Relaxed structures from a DFT study of the reaction SiHCl(g) → SiHCl* (addition to dangling bonds; the Si atom bridges the two sites) at two neighbouring rebonded atoms at a step's foot (bare Si and bare Si) on otherwise H-covered Si(001)-2×1 with rebonded SB steps

They can include metastable forms and reference structures, such as a clean host or a free molecule. Learned potentials proposed many of the starting structures, and made any amorphous part.

A slab (ClH91Si205, net moment 2 μB), relaxed in r2SCAN+rVV10 with the first 128 atoms held:
297
Lattice="15.3748 0 0 0 30.7495 0 0 0 25" pbc="T T F"
H 1.922 0.789 6
H 5.766 0.789 6
H 9.609 0.789 6
H 13.453 0.789 6
H 1.922 3.055 6
H 5.766 3.055 6
H 9.609 3.055 6
H 13.453 3.055 6
H 1.922 4.633 6
H 5.766 4.633 6
H 9.609 4.633 6
H 13.453 4.633 6
H 1.922 6.899 6
H 5.766 6.899 6
H 9.609 6.899 6
H 13.453 6.899 6
H 1.922 8.476 6
H 5.766 8.476 6
H 9.609 8.476 6
H 13.453 8.476 6
H 1.922 10.742 6
H 5.766 10.742 6
H 9.609 10.742 6
H 13.453 10.742 6
H 1.922 12.32 6
H 5.766 12.32 6
H 9.609 12.32 6
H 13.453 12.32 6
H 1.922 14.586 6
H 5.766 14.586 6
H 9.609 14.586 6
H 13.453 14.586 6
H 1.922 16.164 6
H 5.766 16.164 6
H 9.609 16.164 6
H 13.453 16.164 6
H 1.922 18.43 6
H 5.766 18.43 6
H 9.609 18.43 6
H 13.453 18.43 6
H 1.922 20.007 6
H 5.766 20.007 6
H 9.609 20.007 6
H 13.453 20.007 6
H 1.922 22.273 6
H 5.766 22.273 6
H 9.609 22.273 6
H 13.453 22.273 6
H 1.922 23.851 6
H 5.766 23.851 6
H 9.609 23.851 6
H 13.453 23.851 6
H 1.922 26.117 6
H 5.766 26.117 6
H 9.609 26.117 6
H 13.453 26.117 6
H 1.922 27.695 6
H 5.766 27.695 6
H 9.609 27.695 6
H 13.453 27.695 6
H 1.922 29.961 6
H 5.766 29.961 6
H 9.609 29.961 6
H 13.453 29.961 6
Si 1.922 1.922 6.968
Si 5.766 1.922 6.968
Si 9.609 1.922 6.968
Si 13.453 1.922 6.968
Si 1.922 5.766 6.968
Si 5.766 5.766 6.968
Si 9.609 5.766 6.968
Si 13.453 5.766 6.968
Si 1.922 9.609 6.968
Si 5.766 9.609 6.968
Si 9.609 9.609 6.968
Si 13.453 9.609 6.968
Si 1.922 13.453 6.968
Si 5.766 13.453 6.968
Si 9.609 13.453 6.968
Si 13.453 13.453 6.968
Si 1.922 17.297 6.968
Si 5.766 17.297 6.968
Si 9.609 17.297 6.968
Si 13.453 17.297 6.968
Si 1.922 21.14 6.968
Si 5.766 21.14 6.968
Si 9.609 21.14 6.968
Si 13.453 21.14 6.968
Si 1.922 24.984 6.968
Si 5.766 24.984 6.968
Si 9.609 24.984 6.968
Si 13.453 24.984 6.968
Si 1.922 28.828 6.968
Si 5.766 28.828 6.968
Si 9.609 28.828 6.968
Si 13.453 28.828 6.968
Si 0 1.922 8.327
Si 3.844 1.922 8.327
Si 7.687 1.922 8.327
Si 11.531 1.922 8.327
Si 0 5.766 8.327
Si 3.844 5.766 8.327
Si 7.687 5.766 8.327
Si 11.531 5.766 8.327
Si 0 9.609 8.327
Si 3.844 9.609 8.327
Si 7.687 9.609 8.327
Si 11.531 9.609 8.327
Si 0 13.453 8.327
Si 3.844 13.453 8.327
Si 7.687 13.453 8.327
Si 11.531 13.453 8.327
Si 0 17.297 8.327
Si 3.844 17.297 8.327
Si 7.687 17.297 8.327
Si 11.531 17.297 8.327
Si 0 21.14 8.327
Si 3.844 21.14 8.327
Si 7.687 21.14 8.327
Si 11.531 21.14 8.327
Si 0 24.984 8.327
Si 3.844 24.984 8.327
Si 7.687 24.984 8.327
Si 11.531 24.984 8.327
Si 0 28.828 8.327
Si 3.844 28.828 8.327
Si 7.687 28.828 8.327
Si 11.531 28.828 8.327
Si 0 3.844 9.63
Si 3.844 3.844 9.63
Si 7.688 3.844 9.63
Si 11.53 3.844 9.63
Si 3.862 11.527 9.615
Si 7.665 11.527 9.616
Si 11.554 11.526 9.616
Si 15.354 11.527 9.616
Si 3.863 26.911 9.616
Si 7.668 26.911 9.616
Si 11.551 26.911 9.616
Si 15.355 26.911 9.616
Si 3.868 15.38 9.669
Si 7.661 15.38 9.669
Si 11.556 15.38 9.67
Si 15.351 15.381 9.668
Si 3.876 19.218 9.711
Si 7.654 19.218 9.711
Si 11.564 19.219 9.711
Si 15.342 19.218 9.711
Si 3.868 23.057 9.669
Si 7.663 23.057 9.669
Si 11.556 23.057 9.669
Si 15.35 23.057 9.669
Si -0.001 7.717 9.794
Si 3.845 7.717 9.794
Si 7.684 7.717 9.793
Si 11.535 7.716 9.791
Si 3.846 30.719 9.795
Si 7.685 30.719 9.795
Si 11.533 30.719 9.795
Si 15.373 30.719 9.795
Si 1.922 3.844 10.944
Si 5.766 3.844 10.946
Si 9.609 3.844 10.946
Si 13.453 3.843 10.944
Si 1.921 11.498 10.867
Si 9.611 11.501 10.865
Si 1.922 26.94 10.869
Si 9.609 26.94 10.869
Si 5.763 11.579 10.959
Si 13.451 11.577 10.963
Si 1.922 15.38 10.954
Si 9.607 15.383 10.953
Si 1.922 19.218 11.006
Si 9.609 19.22 11.006
Si 1.922 23.056 10.953
Si 9.609 23.057 10.952
Si 5.766 26.857 10.958
Si 13.453 26.857 10.958
Si 5.765 15.427 11.075
Si 13.454 15.429 11.073
Si 5.765 23.009 11.073
Si 13.453 23.009 11.073
Si 9.611 7.749 11.226
Si 1.922 7.757 11.233
Si 5.765 7.774 11.244
Si 13.454 7.774 11.243
Si 5.765 19.218 11.174
Si 13.453 19.219 11.174
Si 1.922 30.679 11.234
Si 5.765 30.66 11.245
Si 9.609 30.68 11.234
Si 13.453 30.659 11.245
Si 1.922 13.392 12.162
Si 9.604 13.394 12.162
Si 1.922 25.043 12.161
Si 9.609 25.044 12.161
Si 5.759 13.467 12.342
Si 13.459 13.471 12.34
Si 1.922 17.269 12.305
Si 9.609 17.271 12.304
Si 1.922 21.168 12.304
Si 9.609 21.169 12.304
Si 5.766 24.967 12.338
Si 13.453 24.967 12.338
Si 1.922 2.01 12.429
Si 5.766 2.004 12.427
Si 9.609 2.01 12.429
Si 13.453 2.003 12.427
Si 1.922 5.677 12.429
Si 5.766 5.683 12.43
Si 9.608 5.677 12.432
Si 13.453 5.682 12.427
Si 1.923 9.849 12.52
Si 9.615 9.835 12.504
Si 1.922 28.588 12.525
Si 9.609 28.588 12.525
Si 5.759 9.873 12.555
Si 13.456 9.869 12.563
Si 5.765 17.273 12.557
Si 13.454 17.273 12.556
Si 5.765 21.165 12.556
Si 13.453 21.165 12.556
Si 5.765 28.558 12.559
Si 13.453 28.558 12.559
Si -0.001 2.638 13.642
Si 3.845 2.639 13.643
Si 7.686 2.639 13.643
Si 11.533 2.639 13.642
Si -0.001 5.049 13.642
Si 3.845 5.05 13.644
Si 7.686 5.051 13.648
Si 11.533 5.05 13.643
Si 0.065 13.131 13.571
Si 3.778 13.129 13.573
Si 11.468 13.148 13.561
Si 7.747 13.153 13.573
Si 0.063 25.303 13.567
Si 3.781 25.303 13.567
Si 7.75 25.304 13.567
Si 11.469 25.304 13.567
Si 0.027 10.631 13.736
Si 3.816 10.629 13.741
Si 7.715 10.618 13.72
Si 11.504 10.65 13.696
Si 0.024 27.802 13.736
Si 3.82 27.802 13.736
Si 7.711 27.803 13.736
Si 11.507 27.802 13.736
Si 0.116 17.18 13.805
Si 3.728 17.18 13.805
Si 7.803 17.188 13.804
Si 11.416 17.185 13.803
Si 0.116 21.256 13.804
Si 3.728 21.256 13.804
Si 7.803 21.259 13.803
Si 11.416 21.258 13.803
Si 0.712 15.066 14.902
Si 3.132 15.066 14.903
Si 8.4 15.08 14.906
Si 10.82 15.074 14.904
Si 0.712 23.37 14.9
Si 3.132 23.369 14.9
Si 8.399 23.372 14.9
Si 10.82 23.371 14.9
H -0.001 2.112 15.039
H 3.844 2.112 15.04
H 7.687 2.111 15.04
H 11.532 2.112 15.04
H -0.001 5.576 15.039
H 3.844 5.577 15.041
H 7.687 5.574 15.046
H 11.532 5.577 15.041
Si 0.715 19.218 14.981
Si 3.129 19.218 14.981
Si 8.402 19.224 14.981
Si 10.817 19.222 14.981
H 0.046 10.14 15.146
H 3.781 10.133 15.146
H 0.04 28.293 15.146
H 3.804 28.293 15.146
H 7.727 28.294 15.146
H 11.492 28.293 15.146
Si 7.915 9.498 15.731
H 0.226 15.067 16.315
H 3.617 15.067 16.316
H 7.913 15.077 16.318
H 11.309 15.071 16.315
H 0.227 23.369 16.314
H 3.617 23.369 16.314
H 7.914 23.37 16.313
H 11.304 23.37 16.314
H 0.221 19.219 16.391
H 3.623 19.219 16.391
H 7.908 19.222 16.391
H 11.311 19.22 16.39
H 9.195 9.706 16.468
Cl 6.383 9.845 17.076
